Relaxed structures: C2/c Li3TaO4(001) on C2/m Ga2O3(100)

1 cell of Li3TaO4(001) on 2 of Ga2O3(100), with [110] along [001]; the film is strained by +1.8% and −2.8% in the plane and +0.6% along its normal. The learned potential PET-MAD placed the film on the substrate, for up to three pairs of terminations. DFT then relaxed up to 6 Å on each side of the interface, with the rest of the substrate held and the rest of the film rigid, and the same atoms of each slab alone.

The strained slab of C2/c Li3TaO4(001) alone (30 Li, 40 O and 10 Ta atoms), relaxed in r2SCAN+rVV10:
80
Lattice="0 5.807 0 -6.0793 0 0 0 0 33.6" pbc="T T F"
O -4.231 1.446 6.933
O -1.951 4.105 6.869
Li -2.81 0.061 7.011
Li -0.302 3.114 7.165
Li -5.555 0.121 7.391
Ta -3.306 2.979 7.511
O -4.721 4.194 7.496
O -1.565 1.503 7.575
O -3.034 2.821 9.407
O -0.044 0.039 9.481
Ta -1.336 1.393 9.476
Li -4.878 4.329 9.539
O -0.14 2.843 9.63
Li -1.46 4.317 9.629
O -2.941 0.049 9.661
Li -4.587 1.447 9.761
O -1.652 1.37 11.508
Li -3.035 2.851 11.565
Li -0.048 3.075 11.626
O -4.492 4.389 11.558
Ta -3.048 5.596 11.625
O -4.492 1.362 11.726
O -1.621 4.366 11.682
Li -0.011 5.704 11.73
O -3.138 0.072 13.599
Li -1.536 1.532 13.61
O -6.008 2.86 13.636
Ta -4.569 1.648 13.694
Li -1.524 4.119 13.698
O -5.988 0.056 13.797
O -3.129 2.857 13.76
Li -4.573 4.381 13.799
O -4.663 1.363 15.661
O -1.461 4.394 15.724
Li -3.045 5.805 15.669
O -1.466 1.391 15.806
Li -2.792 2.891 15.758
Ta -0.207 5.798 15.769
Li -0.095 2.898 15.852
O -4.677 4.404 15.873
Li -4.486 1.438 17.75
O -5.982 5.739 17.729
Li -1.788 1.445 17.844
O -3.114 2.945 17.796
Ta -4.373 4.345 17.833
O -5.996 2.973 17.941
Li -1.535 4.338 17.933
O -3.119 5.749 17.878
O -1.451 1.479 19.842
O -4.671 4.28 19.805
Li -0.008 5.762 19.802
Li -3.058 0.218 19.904
Ta -0.011 2.688 19.907
O -4.651 1.476 19.966
Li -3.044 2.804 19.992
O -1.442 4.264 20.003
O -0.088 2.972 21.873
Li -4.574 4.442 21.87
O -2.958 5.776 21.914
Li -4.54 1.25 21.972
Li -1.548 1.484 22.032
Ta -1.532 4.545 21.978
O -0.084 5.748 22.046
O -2.926 2.966 22.083
Li -6.074 2.887 23.839
O -1.638 4.285 23.937
Li -3.125 0.021 23.964
O -4.441 1.49 23.965
Ta -3.245 2.941 24.116
O -4.54 4.293 24.114
Li -5.776 5.805 24.054
O -1.548 1.519 24.19
O -3.031 2.835 26.02
O -5.925 0.139 26.101
Ta -1.262 1.351 26.084
Li -5.099 4.205 26.195
Li -4.27 1.217 26.399
Li -1.779 4.277 26.551
O -2.623 0.231 26.729
O -0.358 2.897 26.663

The interface (32 Ga, 30 Li, 88 O and 10 Ta atoms), relaxed in r2SCAN+rVV10:
160
Lattice="0 5.807 0 -6.0793 0 0 0 0 56" pbc="T T F"
O -4.562 1.219 6.536
O -1.522 1.219 6.536
O -4.56 4.522 6.555
O -1.52 4.522 6.555
Ga -3.042 5.777 6.813
Ga -0.002 5.777 6.813
Ga -4.56 2.866 7.414
Ga -1.52 2.866 7.414
O -3.04 2.854 8.476
O 0 2.854 8.476
O -3.04 5.8 8.704
O 0 5.8 8.704
Ga -4.559 5.769 9.719
Ga -1.52 5.769 9.719
Ga -3.042 2.958 10.425
Ga -0.002 2.958 10.425
O -4.561 1.573 10.629
O -1.521 1.573 10.629
O -4.561 4.153 10.56
O -1.522 4.153 10.56
O -3.04 2.749 12.448
O 0 2.749 12.448
O -3.04 0.141 12.536
O 0 0.141 12.536
Ga -4.559 1.353 12.616
Ga -1.52 1.353 12.616
Ga -3.04 4.341 13.424
Ga 0 4.341 13.424
O -4.559 1.485 14.546
O -1.52 1.485 14.546
O -4.559 4.299 14.463
O -1.52 4.299 14.463
Ga -3.04 1.442 15.585
Ga 0 1.442 15.585
Ga -4.559 4.431 16.393
Ga -1.52 4.431 16.393
O -3.04 5.643 16.473
O 0 5.643 16.473
O -3.04 3.035 16.561
O 0 3.035 16.561
O -4.559 4.206 18.39
O -1.52 4.206 18.39
O -4.559 1.599 18.478
O -1.52 1.599 18.478
Ga -3.04 2.811 18.558
Ga 0 2.811 18.558
Ga -4.559 5.799 19.365
Ga -1.52 5.799 19.365
O -3.04 5.756 20.404
O 0 5.756 20.404
O -3.04 2.943 20.488
O 0 2.943 20.488
Ga -4.559 2.9 21.527
Ga -1.52 2.9 21.527
Ga -3.04 0.081 22.334
Ga 0 0.081 22.334
O -4.559 1.293 22.414
O -1.52 1.293 22.414
O -4.559 4.492 22.502
O -1.52 4.492 22.502
O -3.043 5.663 24.332
O 0 5.663 24.328
O -6.077 3.046 24.402
O -3.045 3.056 24.426
Ga -4.566 4.261 24.484
Ga -1.516 4.254 24.48
Ga -6.072 1.448 25.304
Ga -3.052 1.445 25.31
O -1.521 1.427 26.325
O -4.564 1.429 26.359
O -4.573 4.381 26.409
O -1.504 4.377 26.397
Ga -3.034 4.302 27.386
Ga -0.003 4.405 27.459
Ga -1.482 1.509 28.247
Ga -4.598 1.507 28.324
O -3.025 2.721 28.323
O -3.033 0.064 28.395
O -0.018 0.194 28.376
O -0.012 2.807 28.396
O -4.423 1.353 30.26
O -1.604 1.407 30.322
Li -3.042 2.9 30.335
Li -6.047 0.023 30.378
Li -0.229 2.996 30.37
O -1.641 4.413 30.466
Ta -2.913 5.785 30.506
O -4.47 4.437 30.571
Li -4.626 1.429 32.333
O -6.025 2.937 32.431
O -3.141 5.794 32.429
Li -1.547 1.704 32.507
Ta -4.608 4.147 32.526
O -3.156 2.954 32.581
Li -1.532 4.279 32.561
O -6 5.74 32.611
Li -3.063 0.122 34.504
O -1.449 1.444 34.514
O -4.666 4.453 34.489
Ta -0.014 0.232 34.581
Li -3.056 2.705 34.58
O -4.661 1.437 34.66
Li -0.032 2.957 34.697
O -1.431 4.441 34.684
O -0.108 5.751 36.545
Li -4.317 1.471 36.643
O -2.986 2.975 36.609
Li -4.57 4.386 36.553
Li -1.619 1.479 36.736
Ta -1.732 4.379 36.654
O -2.991 5.779 36.691
O -0.122 2.984 36.757
Li -6.011 0.019 38.635
O -1.427 4.32 38.614
Li -3.313 0.026 38.728
O -4.638 1.525 38.68
Ta -5.897 2.925 38.718
O -1.441 1.554 38.826
Li -3.059 2.918 38.818
O -4.643 4.33 38.762
O -2.976 0.059 40.727
O -0.116 2.861 40.69
Li -1.532 4.343 40.687
Ta -1.536 1.269 40.792
Li -4.582 4.605 40.789
O -0.097 0.056 40.85
Li -4.569 1.385 40.877
O -2.967 2.845 40.888
O -1.62 1.558 42.764
Li -0.018 3.018 42.775
O -4.49 4.347 42.801
Ta -3.051 3.135 42.859
O -1.611 4.344 42.925
Li -0.006 5.605 42.863
Li -3.056 0.061 42.964
O -4.471 1.542 42.962
Li -1.518 1.482 44.82
O -3.138 2.853 44.818
O -6.026 0.073 44.88
Ta -4.767 1.465 44.932
Li -1.284 4.395 44.934
O -3.167 0.086 45.037
O -6.022 2.872 44.973
Li -4.661 4.384 44.987
Li -2.95 2.972 46.807
O -4.47 1.41 46.886
Ta -2.84 0.078 47.03
Li -0.308 2.933 46.997
O -1.593 4.466 46.958
Li -0.024 0.086 47.131
O -1.6 1.474 47.056
O -4.471 4.389 47.077
O -3.134 5.802 48.934
O -6.035 2.893 49.015
Ta -4.675 4.18 48.96
Li -4.659 1.363 49.217
Li -1.644 1.79 49.16
Li -1.531 4.417 49.222
O -5.846 5.618 49.375
O -3.192 3.098 49.471

The strained slab of C2/c Li3TaO4(001) alone (30 Li, 40 O and 10 Ta atoms), relaxed in r2SCAN+rVV10:
80
Lattice="0 5.807 0 -6.0793 0 0 0 0 33.6" pbc="T T F"
O -4.183 1.268 6.977
O -1.932 4.4 7.002
Li -3.335 3.021 7.072
Li -5.826 0.289 7.328
Li -0.569 3.1 7.464
Ta -2.83 0.13 7.599
O -1.422 1.349 7.586
O -4.603 4.489 7.664
O -0.023 2.99 9.538
O -3.091 5.765 9.504
Li -1.475 1.658 9.61
Ta -4.664 4.177 9.553
Li -4.516 1.448 9.711
O -3.216 2.966 9.693
O -5.982 5.8 9.749
Li -1.647 4.236 9.867
O -1.446 1.439 11.649
O -4.683 4.471 11.591
Li -3.055 0.103 11.655
Ta -0.002 0.228 11.718
Li -3.081 2.736 11.701
O -4.65 1.451 11.779
Li -0.013 2.971 11.82
O -1.448 4.447 11.818
O -2.986 2.976 13.745
Li -4.571 4.387 13.69
O -0.109 5.752 13.682
Li -4.318 1.472 13.779
Ta -1.733 4.38 13.79
O -2.992 5.78 13.827
Li -1.62 1.48 13.873
O -0.123 2.985 13.893
Li -6.012 0.02 15.771
O -4.639 1.526 15.816
O -1.428 4.321 15.75
Li -3.314 0.027 15.865
Ta -5.898 2.926 15.854
O -4.644 4.331 15.899
O -1.442 1.555 15.962
Li -3.06 2.919 15.954
O -0.117 2.862 17.826
Li -1.533 4.344 17.823
O -2.977 0.06 17.863
Ta -1.537 1.27 17.928
Li -4.583 4.606 17.925
O -0.098 0.057 17.987
Li -4.57 1.386 18.013
O -2.968 2.846 18.024
O -1.621 1.559 19.9
Li -0.019 3.019 19.911
O -4.491 4.348 19.938
Ta -3.052 3.136 19.996
Li -0.007 5.606 20
Li -3.057 0.062 20.1
O -4.472 1.543 20.098
O -1.612 4.345 20.061
O -6.027 0.074 22.016
Li -1.519 1.483 21.957
O -3.139 2.854 21.954
Ta -4.768 1.466 22.068
O -6.023 2.873 22.109
Li -4.662 4.385 22.124
Li -1.285 4.396 22.07
O -3.168 0.087 22.174
Li -2.951 2.973 23.943
O -4.47 1.411 24.022
Li -0.309 2.934 24.134
O -1.593 4.467 24.094
Ta -2.841 0.079 24.166
O -1.601 1.475 24.192
O -4.472 4.39 24.214
Li -0.024 0.087 24.268
Ta -4.676 4.181 26.096
O -3.135 5.803 26.07
O -6.036 2.894 26.151
Li -1.645 1.791 26.297
Li -4.66 1.364 26.353
Li -1.532 4.418 26.358
O -5.847 5.619 26.512
O -3.193 3.099 26.608
